Relaxed structures: F-43m GaN(110) on Fm-3m BaF2(110)

6 cells of GaN(110) on 3 of BaF2(110), with [1-11] along [1-1-2]; the film is strained by −3.2% and −3.2% in the plane and +2.0% along its normal. The learned potential PET-MAD placed the film on the substrate, for up to three pairs of terminations. DFT then relaxed up to 6 Å on each side of the interface, with the rest of the substrate held and the rest of the film rigid, and the same atoms of each slab alone.

The interface (27 Ba, 54 F, 72 Ga and 72 N atoms), relaxed in r2SCAN+rVV10:
225
Lattice="4.3524 6.1552 0 -8.7048 6.1552 0 0 0 51.2" pbc="T T F"
F -6.527 4.73 6.73
F -2.175 4.73 6.73
F 2.177 4.73 6.73
F -6.528 7.579 6.741
F -2.176 7.579 6.741
F 2.176 7.579 6.741
Ba -0.001 0 6.818
Ba -4.354 6.155 6.818
Ba -0.001 6.155 6.818
Ba -2.179 3.079 8.796
Ba 2.174 3.079 8.796
Ba -2.179 9.234 8.796
F 0 1.529 8.875
F -4.354 4.629 8.874
F -0.001 4.629 8.874
F -4.352 7.684 8.875
F 0 7.684 8.875
F -4.354 10.784 8.874
F -2.177 1.545 11.037
F -2.175 4.61 11.037
F 2.177 4.61 11.037
F -6.53 7.7 11.037
F -2.177 7.7 11.037
F -2.176 10.765 11.037
Ba -0.002 0 11.069
Ba -4.354 6.156 11.069
Ba -0.002 6.156 11.069
F 0 1.539 13.236
Ba -2.176 3.078 13.236
Ba 2.176 3.078 13.236
F -4.352 4.616 13.236
F 0 4.616 13.236
F -4.352 7.694 13.236
F 0 7.694 13.236
Ba -2.176 9.233 13.236
F -4.352 10.772 13.236
Ba 0 0 15.412
F -2.176 1.539 15.412
F -6.529 4.616 15.412
F -2.176 4.616 15.412
F 2.176 4.616 15.412
Ba -4.352 6.155 15.412
Ba 0 6.155 15.412
F -6.529 7.694 15.412
F -2.176 7.694 15.412
F 0 1.539 17.588
Ba -2.176 3.078 17.588
Ba 2.176 3.078 17.588
F -4.352 4.616 17.588
F 0 4.616 17.588
F -4.352 7.694 17.588
F 0 7.694 17.588
Ba -2.176 9.233 17.588
F -4.352 10.772 17.588
F -2.203 4.639 19.742
F -6.516 7.689 19.728
F -2.19 1.553 19.761
F 2.211 4.591 19.787
Ba -8.677 6.138 19.765
Ba -4.392 6.145 19.837
Ba 0.019 6.145 19.779
F -2.182 7.691 19.82
F -2.181 10.699 19.799
F -0.182 1.704 21.822
Ba -2.227 3.235 21.9
F 0.131 4.542 21.903
F -4.336 10.666 21.908
F -4.524 4.488 21.968
F 0.097 7.706 21.952
Ba -6.481 9.123 21.956
Ba -2.199 9.107 22.017
F -4.244 7.653 22.076
F -6.574 6.585 22.746
F -2.239 5.556 23
Ba -0.165 0.15 23.806
F 2.282 4.65 24.031
Ba 0.036 6.106 24.026
Ba -4.483 5.89 24.099
F -1.695 7.867 24.621
F -2.668 2.224 24.732
F -6.922 5.228 25.068
Ga -3.001 3.151 26.44
N -4.77 3.733 26.409
N -1.892 4.674 26.372
N -0.435 0.455 26.495
N 0.97 5.626 26.531
N -6.308 7.725 26.502
Ga -1.651 8.499 26.459
N -3.46 8.883 26.525
Ga -7.322 6.172 26.685
Ga -0.175 4.219 26.825
Ga 2.742 5.213 26.753
Ga -4.537 7.482 26.897
Ga -2.254 5.67 28.031
N -1.22 7.279 28.015
Ga -0.827 1.473 28.097
N -2.627 2.089 28.055
Ga -5.118 4.579 28.09
Ga 0.597 6.717 28.094
N 0.246 3.044 28.208
N -6.945 5.13 28.219
N -4.077 6.179 28.18
Ga -6.642 8.684 28.152
Ga -3.717 9.77 28.194
N -5.565 10.255 28.221
Ga -2.971 3.073 29.713
N -4.799 3.604 29.746
N -1.917 4.673 29.712
N 0.958 5.703 29.749
Ga -1.539 8.193 29.721
N -0.467 0.532 29.768
Ga -0.101 4.112 29.805
Ga 2.782 5.135 29.812
Ga -7.337 6.139 29.805
Ga -4.434 7.16 29.826
N -6.262 7.712 29.791
N -3.367 8.738 29.797
Ga -0.817 1.529 31.383
N -2.637 2.095 31.363
N 0.261 3.106 31.393
Ga -5.16 4.58 31.373
N -6.985 5.145 31.404
Ga -2.258 5.626 31.37
N -4.088 6.157 31.408
Ga 0.63 6.677 31.386
N -1.198 7.214 31.367
Ga -6.617 8.709 31.395
Ga -3.714 9.734 31.398
N -5.546 10.284 31.399
N -0.465 0.54 33.006
Ga -2.99 3.067 33.006
N -4.817 3.617 33.006
Ga -0.088 4.093 33.006
N -1.915 4.643 33.006
Ga 2.813 5.119 33.006
N 0.986 5.669 33.006
Ga -7.342 6.145 33.006
Ga -4.441 7.171 33.006
N -6.268 7.721 33.006
Ga -1.539 8.197 33.006
N -3.366 8.746 33.006
Ga -0.814 1.529 34.627
N -2.641 2.078 34.627
N 0.261 3.104 34.627
Ga -5.166 4.606 34.627
N -6.993 5.156 34.627
Ga -2.264 5.632 34.627
N -4.092 6.182 34.627
Ga 0.637 6.658 34.627
N -1.19 7.208 34.627
Ga -6.617 8.71 34.627
Ga -3.715 9.736 34.627
N -5.542 10.285 34.627
N -0.465 0.54 36.249
Ga -2.99 3.067 36.249
N -4.817 3.617 36.249
Ga -0.088 4.093 36.249
N -1.915 4.643 36.249
Ga 2.813 5.119 36.249
N 0.986 5.669 36.249
Ga -7.342 6.145 36.249
Ga -4.441 7.171 36.249
N -6.268 7.721 36.249
Ga -1.539 8.197 36.249
N -3.366 8.746 36.249
Ga -0.814 1.529 37.87
N -2.641 2.078 37.87
N 0.261 3.104 37.87
Ga -5.166 4.606 37.87
N -6.993 5.156 37.87
Ga -2.264 5.632 37.87
N -4.092 6.182 37.87
Ga 0.637 6.658 37.87
N -1.19 7.208 37.87
Ga -6.617 8.71 37.87
Ga -3.715 9.736 37.87
N -5.542 10.285 37.87
N -0.465 0.54 39.492
Ga -2.99 3.067 39.492
N -4.817 3.617 39.492
Ga -0.088 4.093 39.492
N -1.915 4.643 39.492
Ga 2.813 5.119 39.492
N 0.986 5.669 39.492
Ga -7.342 6.145 39.492
Ga -4.441 7.171 39.492
N -6.268 7.721 39.492
Ga -1.539 8.197 39.492
N -3.366 8.746 39.492
Ga -0.817 1.538 41.091
N -2.644 2.087 41.115
N 0.257 3.113 41.115
Ga -5.169 4.616 41.091
N -6.997 5.165 41.115
Ga -2.267 5.641 41.091
N -4.095 6.191 41.115
Ga 0.634 6.667 41.091
N -1.193 7.216 41.115
Ga -6.62 8.719 41.091
Ga -3.718 9.745 41.091
N -5.546 10.294 41.115
N -0.464 0.535 42.722
N -4.816 3.613 42.722
N -1.915 4.639 42.722
N 0.987 5.665 42.722
N -6.267 7.716 42.722
N -3.365 8.742 42.722
Ga -2.994 3.077 42.766
Ga -0.092 4.103 42.766
Ga 2.809 5.128 42.766
Ga -7.346 6.154 42.766
Ga -4.445 7.18 42.766
Ga -1.543 8.206 42.766
Ga -0.883 1.721 44.157
Ga -5.235 4.799 44.157
Ga -2.334 5.825 44.157
Ga 0.568 6.851 44.157
Ga -6.686 8.902 44.157
Ga -3.785 9.928 44.157
N -2.649 2.101 44.401
N 0.252 3.127 44.401
N -7.002 5.179 44.401
N -4.1 6.205 44.401
N -1.199 7.231 44.401
N -5.551 10.308 44.401

The strained slab of F-43m GaN(110) alone (72 Ga and 72 N atoms), relaxed in r2SCAN+rVV10:
144
Lattice="4.3524 6.1552 0 -8.7048 6.1552 0 0 0 32" pbc="T T F"
N -0.471 0.534 7.029
N -4.824 3.611 7.029
N -1.922 4.637 7.029
N 0.98 5.663 7.03
N -6.275 7.715 7.029
N -3.373 8.741 7.029
Ga -3.056 3.228 7.268
Ga -0.155 4.254 7.268
Ga 2.747 5.28 7.268
Ga -7.409 6.306 7.268
Ga -4.507 7.332 7.268
Ga -1.605 8.358 7.268
Ga -0.814 1.504 8.668
N -2.636 2.041 8.709
N 0.265 3.067 8.709
Ga -5.167 4.582 8.668
N -6.989 5.119 8.709
Ga -2.265 5.607 8.668
N -4.087 6.145 8.709
Ga 0.637 6.633 8.668
N -1.186 7.171 8.709
Ga -6.617 8.685 8.668
Ga -3.716 9.711 8.668
N -5.538 10.248 8.709
N -0.465 0.515 10.323
Ga -2.99 3.042 10.341
N -4.817 3.593 10.323
Ga -0.089 4.068 10.341
N -1.915 4.619 10.323
Ga 2.813 5.094 10.341
N 0.986 5.645 10.323
Ga -7.343 6.12 10.341
Ga -4.441 7.146 10.341
N -6.268 7.696 10.323
Ga -1.539 8.171 10.341
N -3.366 8.722 10.323
Ga -0.812 1.497 11.943
N -2.638 2.047 11.949
N 0.263 3.073 11.949
Ga -5.164 4.575 11.943
N -6.991 5.125 11.949
Ga -2.263 5.601 11.943
N -4.089 6.151 11.949
Ga 0.639 6.626 11.943
N -1.187 7.177 11.949
Ga -6.615 8.678 11.943
Ga -3.713 9.704 11.943
N -5.54 10.254 11.949
N -0.463 0.51 13.564
Ga -2.988 3.038 13.564
N -4.815 3.588 13.564
Ga -0.087 4.064 13.564
N -1.914 4.613 13.564
Ga 2.815 5.09 13.564
N 0.988 5.639 13.564
Ga -7.341 6.115 13.564
Ga -4.439 7.141 13.564
N -6.266 7.691 13.564
Ga -1.537 8.167 13.564
N -3.364 8.717 13.564
Ga -0.812 1.499 15.186
N -2.639 2.049 15.186
N 0.262 3.075 15.186
Ga -5.164 4.577 15.186
N -6.992 5.126 15.186
Ga -2.263 5.603 15.186
N -4.09 6.152 15.186
Ga 0.639 6.628 15.186
N -1.188 7.178 15.186
Ga -6.615 8.68 15.186
Ga -3.714 9.706 15.186
N -5.541 10.256 15.186
N -0.463 0.51 16.808
Ga -2.988 3.038 16.807
N -4.815 3.588 16.808
Ga -0.087 4.064 16.807
N -1.914 4.613 16.808
Ga 2.815 5.09 16.807
N 0.988 5.639 16.808
Ga -7.341 6.115 16.807
Ga -4.439 7.141 16.807
N -6.266 7.691 16.808
Ga -1.537 8.167 16.807
N -3.364 8.717 16.808
Ga -0.812 1.499 18.429
N -2.639 2.049 18.429
N 0.262 3.075 18.429
Ga -5.164 4.577 18.429
N -6.992 5.126 18.429
Ga -2.263 5.603 18.429
N -4.09 6.152 18.429
Ga 0.639 6.628 18.429
N -1.188 7.178 18.429
Ga -6.615 8.68 18.429
Ga -3.714 9.706 18.429
N -5.541 10.256 18.429
N -0.463 0.51 20.05
Ga -2.988 3.038 20.05
N -4.815 3.588 20.05
Ga -0.087 4.064 20.05
N -1.914 4.613 20.05
Ga 2.815 5.09 20.05
N 0.988 5.639 20.05
Ga -7.341 6.115 20.05
Ga -4.439 7.141 20.05
N -6.266 7.691 20.05
Ga -1.537 8.167 20.05
N -3.364 8.717 20.05
Ga -0.815 1.508 21.649
Ga -5.167 4.586 21.649
Ga -2.266 5.612 21.649
Ga 0.636 6.638 21.649
Ga -6.618 8.69 21.649
Ga -3.717 9.715 21.649
N -2.643 2.058 21.674
N 0.259 3.083 21.674
N -6.995 5.135 21.674
N -4.093 6.161 21.674
N -1.192 7.187 21.674
N -5.544 10.264 21.674
N -0.462 0.506 23.281
Ga -2.992 3.047 23.325
N -4.814 3.583 23.281
Ga -0.091 4.073 23.325
N -1.913 4.609 23.281
Ga 2.811 5.099 23.325
N 0.989 5.635 23.281
Ga -7.345 6.125 23.325
Ga -4.443 7.151 23.325
N -6.265 7.687 23.281
Ga -1.542 8.177 23.325
N -3.364 8.713 23.281
Ga -0.881 1.692 24.716
Ga -5.234 4.769 24.716
Ga -2.332 5.795 24.716
Ga 0.569 6.821 24.716
Ga -6.684 8.873 24.716
Ga -3.783 9.899 24.716
N -2.648 2.072 24.96
N 0.254 3.098 24.96
N -7 5.149 24.96
N -4.099 6.175 24.96
N -1.197 7.201 24.96
N -5.549 10.279 24.96
